Relaxed crystal structures

Ca2ZrO4 (P4122), relaxed in HSE06:
{"group": "P4_122", "cell": {"a": 6.691, "c": 9.272}, "sites": [["Ca", "4a", 0, 0.2533, 0], ["Ca", "4c", 0.2519, 0.2519, 0.375], ["Zr", "4b", 0.5, 0.2487, 0], ["O", "8d", 0.0417, 0.2743, 0.7466], ["O", "8d", 0.2718, 0.4788, 0.9769]]}

Li2TeO4 (P4122), relaxed in HSE06:
{"group": "P4_122", "cell": {"a": 6.038, "c": 8.31}, "sites": [["Li", "4a", 0, 0.2065, 0], ["Li", "4c", 0.244, 0.244, 0.375], ["Te", "4b", 0.5, 0.2327, 0], ["O", "8d", 0.0342, 0.2696, 0.7441], ["O", "8d", 0.2773, 0.4815, 0.9826]]}

Mg2ZrO4 (P4122), relaxed in HSE06:
{"group": "P4_122", "cell": {"a": 6.165, "c": 8.667}, "sites": [["Mg", "4a", 0, 0.2293, 0], ["Mg", "4c", 0.2529, 0.2529, 0.375], ["Zr", "4b", 0.5, 0.2266, 0], ["O", "8d", 0.0106, 0.2518, 0.7586], ["O", "8d", 0.2534, 0.4771, 0.9907]]}

Ca2TiO4 (P4122), relaxed in HSE06:
{"group": "P4_122", "cell": {"a": 6.552, "c": 8.795}, "sites": [["Ca", "4a", 0, 0.271, 0], ["Ca", "4c", 0.2494, 0.2494, 0.375], ["Ti", "4b", 0.5, 0.2591, 0], ["O", "8d", 0.0613, 0.2858, 0.7361], ["O", "8d", 0.2824, 0.4812, 0.9733]]}

Ca2SnO4 (P4122), relaxed in HSE06:
{"group": "P4_122", "cell": {"a": 6.673, "c": 9.145}, "sites": [["Ca", "4a", 0, 0.2592, 0], ["Ca", "4c", 0.2481, 0.2481, 0.375], ["Sn", "4b", 0.5, 0.2568, 0], ["O", "8d", 0.047, 0.2756, 0.7435], ["O", "8d", 0.2775, 0.4813, 0.9778]]}
